Relaxed point defects in MgZnSn2As4 (I-4)

Each is one defect in a periodic cell, named by the atoms that it adds and removes. Nearby atoms may have rearranged, and its site needn't be the most stable one. Unless it was free, the lattice is the bulk crystal's, which may come from another functional.

Cr in place of one Sn atom (As24CrMg6Sn11Zn6, charge +2, atomic moments summing to 2 μB), loosely relaxed in r2SCAN+rVV10:
48
Lattice="2.9711 -8.9134 -5.9239 2.9711 8.9134 -5.9239 8.9134 -2.9711 5.9239" pbc="T T T"
Zn 5.87 -2.987 -8.918
Zn 5.946 2.957 -8.864
As 4.494 -4.396 -7.472
As 7.336 -1.547 -7.504
As 4.515 1.563 -7.432
Mg 8.949 -3.023 -6.066
Sn 5.962 -5.942 -5.946
Sn 5.958 -0.002 -5.872
Sn 11.871 0.009 -5.892
Sn 5.984 5.924 -5.863
Mg 8.856 2.925 -5.816
Mg 3.033 2.989 -5.803
As 7.538 -4.489 -4.455
As 4.387 -7.361 -4.419
As 13.414 -4.496 -4.434
As 4.392 -1.484 -4.398
As 10.287 -1.469 -4.449
As 7.362 1.477 -4.229
As 4.549 4.463 -4.229
Sn 5.951 -8.889 -2.954
Zn 8.881 -5.943 -2.963
Zn 3.019 -0.048 -2.954
Zn 8.965 0.001 -2.969
Cr 5.938 2.965 -2.981
Sn 5.979 -3.006 -2.938
Sn 11.861 -2.964 -2.944
Sn 11.898 2.972 -2.899
As 7.442 4.357 -1.754
As 4.457 1.581 -1.714
As 10.311 -10.474 -1.517
As 7.465 -7.321 -1.496
As 4.412 -4.554 -1.512
As 10.31 -4.538 -1.534
As 1.599 -1.423 -1.487
As 7.523 -1.423 -1.537
As 10.373 1.379 -1.482
Mg 5.92 0.075 -0.132
Mg 11.866 -5.955 -0.007
Sn 8.904 -2.979 0.046
Mg 0.004 0.006 -0.009
Sn 8.869 2.968 -0.016
As 10.471 -7.477 1.545
As 4.571 -1.456 1.477
As 7.315 1.528 1.503
As 7.349 -4.422 1.564
As 10.48 -1.563 1.559
Zn 5.919 -2.905 2.933
Sn 8.878 -0.014 2.96

Cr in place of one Sn atom (As24CrMg6Sn11Zn6, atomic moments summing to 2 μB), loosely relaxed in r2SCAN+rVV10:
48
Lattice="2.9711 -8.9134 -5.9239 2.9711 8.9134 -5.9239 8.9134 -2.9711 5.9239" pbc="T T T"
Zn 5.91 -2.991 -8.895
Zn 5.94 2.976 -8.87
As 4.485 -4.396 -7.46
As 7.363 -1.551 -7.473
As 4.513 1.562 -7.425
Sn 5.965 -5.941 -5.962
Mg 8.935 -3.023 -6.029
Sn 5.963 0.006 -5.886
Sn 11.874 0.009 -5.916
Sn 5.957 5.926 -5.887
Mg 8.867 2.937 -5.832
Mg 3.026 2.993 -5.827
As 4.389 -7.351 -4.416
As 7.523 -4.507 -4.431
As 13.427 -4.521 -4.429
As 4.391 -1.463 -4.398
As 10.299 -1.46 -4.434
As 7.39 1.478 -4.244
As 4.529 4.455 -4.248
Sn 5.938 -8.894 -2.972
Zn 8.887 -5.947 -2.966
Sn 5.96 -2.999 -2.964
Sn 11.881 -2.969 -2.956
Zn 8.946 -0.007 -2.958
Cr 5.945 2.96 -3.001
Zn 8.873 5.968 -2.97
Zn 3.028 -0.016 -2.945
Sn 11.894 2.982 -2.94
As 4.492 1.566 -1.681
As 7.396 4.378 -1.699
As 10.32 -10.484 -1.511
As 7.453 -7.332 -1.492
As 4.417 -4.548 -1.5
As 10.336 -4.538 -1.529
As 1.575 -1.411 -1.501
As 7.493 -1.424 -1.529
As 10.378 1.394 -1.492
Mg 5.925 0.058 -0.098
Mg 11.87 -5.951 -0.002
Sn 8.913 -2.983 0.012
Mg 0.01 0.001 -0.002
Sn 8.872 2.964 -0.037
As 10.466 -7.48 1.542
As 10.478 -1.562 1.547
As 4.552 -1.479 1.495
As 7.327 1.533 1.516
As 7.35 -4.398 1.553
Sn 8.887 -0.022 2.945

Cr in place of one Sn atom (As24CrMg6Sn11Zn6, charge -2, atomic moments summing to 3.2 μB), loosely relaxed in r2SCAN+rVV10:
48
Lattice="2.9711 -8.9134 -5.9239 2.9711 8.9134 -5.9239 8.9134 -2.9711 5.9239" pbc="T T T"
Zn 5.96 -2.976 -8.937
Sn 8.913 -0.003 -8.883
Zn 5.911 2.964 -8.818
As 4.504 -4.356 -7.458
As 7.384 -1.582 -7.453
As 4.52 1.528 -7.363
Sn 5.922 -6.007 -5.978
Mg 8.986 -3.042 -6.015
Mg 2.976 -8.903 -5.917
Mg 8.882 2.907 -5.856
Sn 6.044 0.001 -5.845
Mg 3.047 3.009 -5.809
Sn 5.91 5.901 -5.833
As 7.484 -4.522 -4.46
As 4.351 -7.361 -4.358
As 13.437 -4.509 -4.412
As 10.33 -1.467 -4.41
As 4.378 -1.445 -4.404
As 7.453 1.483 -4.278
As 4.48 4.457 -4.227
Zn 8.91 -5.95 -3.028
Sn 5.931 -3.005 -2.98
Zn 8.934 0.015 -3.01
Sn 11.908 -2.966 -2.947
Zn 2.954 -0.058 -2.915
Cr 5.943 2.937 -2.919
Sn 11.852 2.955 -2.933
As 4.373 1.499 -1.692
As 7.467 4.49 -1.679
As 7.478 -1.42 -1.559
As 10.376 -10.436 -1.535
As 7.491 -7.332 -1.525
As 4.406 -4.536 -1.476
As 10.326 -4.535 -1.545
As 1.525 -1.457 -1.488
As 10.366 1.359 -1.48
Mg 5.879 0.077 -0.141
Sn 8.895 3.037 -0.089
Sn 8.915 -8.913 0.002
Mg 11.866 -5.942 -0.007
Sn 8.894 -2.972 -0.008
As 7.357 1.546 1.445
As 7.338 -4.393 1.541
As 10.471 -1.565 1.535
As 4.561 -1.477 1.486
As 10.466 -7.48 1.55
Sn 8.92 0.036 2.923
Zn 5.932 -2.918 2.99

Cr in place of one Sn atom (As24CrMg6Sn11Zn6, charge -4, atomic moments summing to 3.2 μB), relaxed in r2SCAN+rVV10:
48
Lattice="2.9711 -8.9134 -5.9239 2.9711 8.9134 -5.9239 8.9134 -2.9711 5.9239" pbc="T T T"
Mg 5.948 0.029 -11.805
Zn 6.004 -2.997 -8.955
Zn 5.927 2.969 -8.789
As 4.526 -4.364 -7.477
As 7.388 -1.608 -7.437
As 4.519 1.54 -7.363
Sn 5.935 -6.032 -5.988
Mg 9.002 -3.038 -5.986
Sn 6.057 0.008 -5.863
Mg 3.01 3.045 -5.861
Sn 5.876 5.924 -5.856
Mg 8.881 2.928 -5.848
As 7.503 -4.55 -4.464
As 13.453 -4.51 -4.377
As 10.352 -1.453 -4.399
As 4.352 -1.406 -4.428
As 4.341 -7.325 -4.332
As 7.456 1.483 -4.296
As 4.468 4.443 -4.306
Sn 5.956 -8.931 -2.971
Zn 8.89 -5.975 -3.022
Sn 5.916 -3.004 -3.023
Zn 8.91 0.021 -3.026
Cr 5.938 2.937 -2.951
Sn 11.914 -2.973 -2.935
Zn 2.962 -0.015 -2.929
Sn 11.845 2.968 -2.947
Zn 8.876 5.962 -2.872
As 10.305 -4.547 -1.551
As 7.469 -1.417 -1.582
As 4.406 1.463 -1.649
As 7.431 4.455 -1.648
As 10.384 -10.447 -1.53
As 7.509 -7.338 -1.484
As 4.405 -4.515 -1.471
As 1.518 -1.398 -1.504
As 10.313 1.377 -1.486
Mg 5.863 0.04 -0.106
Sn 8.876 3.056 -0.058
Sn 8.965 -8.907 0.023
Mg 11.879 -5.951 -0.023
Sn 8.869 -2.968 -0.017
As 10.5 -1.581 1.488
As 4.583 -1.549 1.509
As 7.329 1.552 1.452
As 10.518 -7.486 1.577
As 7.313 -4.353 1.557
Sn 8.933 0.024 2.889

Cr in place of one Sn atom (As24CrMg6Sn11Zn6, charge -3, atomic moments summing to 3.8 μB), loosely relaxed in r2SCAN+rVV10:
48
Lattice="2.9711 -8.9134 -5.9239 2.9711 8.9134 -5.9239 8.9134 -2.9711 5.9239" pbc="T T T"
Mg 5.941 0.009 -11.822
Zn 6.006 -3.005 -8.957
Sn 8.92 -0.019 -8.882
Zn 5.92 2.961 -8.804
As 4.53 -4.365 -7.454
As 7.399 -1.604 -7.453
As 4.514 1.531 -7.358
Sn 5.95 -6.038 -5.982
Mg 9 -3.033 -5.987
Sn 6.063 0.003 -5.866
Mg 8.862 2.906 -5.858
Mg 3.007 3.05 -5.87
Sn 5.848 5.932 -5.868
As 7.479 -4.516 -4.454
As 13.461 -4.52 -4.374
As 10.346 -1.463 -4.396
As 4.386 -1.437 -4.418
As 4.355 -7.363 -4.342
As 7.459 1.465 -4.293
As 4.463 4.44 -4.315
Zn 8.909 -5.951 -3.028
Sn 5.926 -2.999 -2.975
Zn 8.915 0.007 -3.03
Cr 5.957 2.948 -2.974
Sn 11.925 -2.971 -2.944
Zn 2.997 0.011 -2.943
Sn 11.849 2.975 -2.925
Zn 8.858 5.946 -2.897
As 7.475 -1.411 -1.551
As 4.436 1.484 -1.65
As 7.426 4.45 -1.634
As 10.362 -10.454 -1.528
As 7.491 -7.332 -1.519
As 4.393 -4.512 -1.467
As 10.323 -4.531 -1.541
As 1.527 -1.378 -1.539
As 10.321 1.381 -1.507
Mg 5.865 0.052 -0.096
Sn 8.888 3.053 -0.055
Sn 8.924 -8.909 0.01
Mg 11.878 -5.947 -0.013
Sn 8.881 -2.97 -0.001
As 7.326 -4.396 1.543
As 4.547 -1.524 1.499
As 10.475 -1.539 1.503
As 7.361 1.53 1.467
As 10.475 -7.473 1.561
Sn 8.928 0.026 2.94

Cr in place of one Sn atom (As24CrMg6Sn11Zn6, charge -1, atomic moments summing to 2.6 μB), loosely relaxed in r2SCAN+rVV10:
48
Lattice="2.9711 -8.9134 -5.9239 2.9711 8.9134 -5.9239 8.9134 -2.9711 5.9239" pbc="T T T"
Zn 5.963 -3.002 -8.898
Zn 5.943 2.974 -8.857
As 4.496 -4.371 -7.458
As 7.376 -1.547 -7.446
As 4.519 1.556 -7.41
Sn 5.951 -5.985 -5.992
Mg 8.972 -3.042 -6.043
Mg 2.973 -8.907 -5.917
Sn 5.986 0.022 -5.853
Sn 11.875 0.011 -5.916
Mg 8.867 2.936 -5.836
Mg 3.03 2.993 -5.824
Sn 5.937 5.903 -5.843
As 7.506 -4.521 -4.462
As 4.383 -7.356 -4.4
As 13.451 -4.527 -4.407
As 4.374 -1.458 -4.402
As 10.301 -1.461 -4.426
As 7.391 1.522 -4.243
As 4.522 4.409 -4.24
Sn 5.945 -8.897 -2.962
Zn 8.902 -5.946 -3
Sn 5.943 -3.008 -2.984
Sn 11.9 -2.967 -2.959
Zn 8.909 0.009 -2.981
Zn 2.939 -0.083 -2.924
Cr 5.95 2.961 -2.867
Sn 11.861 2.952 -2.93
As 4.379 1.478 -1.72
As 7.506 4.467 -1.719
As 10.37 -10.428 -1.517
As 7.47 -7.32 -1.503
As 4.412 -4.539 -1.49
As 10.335 -4.534 -1.544
As 1.523 -1.466 -1.473
As 7.476 -1.432 -1.547
As 10.357 1.362 -1.485
Mg 5.89 0.072 -0.137
Sn 8.897 3.008 -0.062
Mg 11.862 -5.948 -0.005
Sn 8.901 -2.98 -0.004
As 10.463 -7.48 1.548
As 10.472 -1.573 1.538
As 4.56 -1.469 1.492
As 7.338 1.544 1.465
As 7.35 -4.392 1.552
Sn 8.913 0.021 2.921
Zn 5.962 -2.89 2.972

Cr in place of one Sn atom (As24CrMg6Sn11Zn6, charge +1, atomic moments summing to 1.4 μB), relaxed in r2SCAN+rVV10:
48
Lattice="2.9711 -8.9134 -5.9239 2.9711 8.9134 -5.9239 8.9134 -2.9711 5.9239" pbc="T T T"
Mg 5.942 -0.002 -11.843
Zn 5.899 -3.008 -8.897
Zn 5.942 2.967 -8.863
As 4.491 -4.399 -7.45
As 7.348 -1.556 -7.485
As 4.508 1.56 -7.431
Sn 5.962 -5.96 -5.955
Mg 8.935 -3.021 -6.032
Sn 5.955 0.001 -5.887
Sn 11.862 0.002 -5.911
Sn 5.965 5.919 -5.88
Mg 8.858 2.925 -5.831
Mg 3.016 2.988 -5.828
As 4.389 -7.366 -4.405
As 7.51 -4.495 -4.445
As 13.423 -4.518 -4.416
As 4.389 -1.469 -4.393
As 10.293 -1.47 -4.435
As 7.375 1.472 -4.251
As 4.53 4.448 -4.257
Zn 8.874 -5.943 -2.979
Zn 3.019 -0.019 -2.952
Zn 8.942 0 -2.971
Cr 5.936 2.959 -2.98
Sn 5.951 -8.898 -2.949
Sn 5.962 -2.999 -2.939
Sn 11.867 -2.974 -2.947
Sn 11.891 2.967 -2.904
As 4.475 1.55 -1.674
As 7.416 4.372 -1.702
As 10.313 -10.493 -1.512
As 7.462 -7.32 -1.497
As 4.412 -4.557 -1.503
As 10.312 -4.548 -1.538
As 1.585 -1.414 -1.492
As 7.507 -1.418 -1.529
As 10.359 1.382 -1.485
Mg 5.919 0.058 -0.097
Mg 11.861 -5.951 0.001
Sn 8.899 -2.989 0.031
Sn 8.872 2.967 -0.018
As 10.461 -7.486 1.542
As 10.472 -1.559 1.55
As 4.555 -1.484 1.493
As 7.326 1.523 1.514
As 7.344 -4.425 1.565
Zn 5.904 -2.94 2.949
Sn 8.883 -0.019 2.967
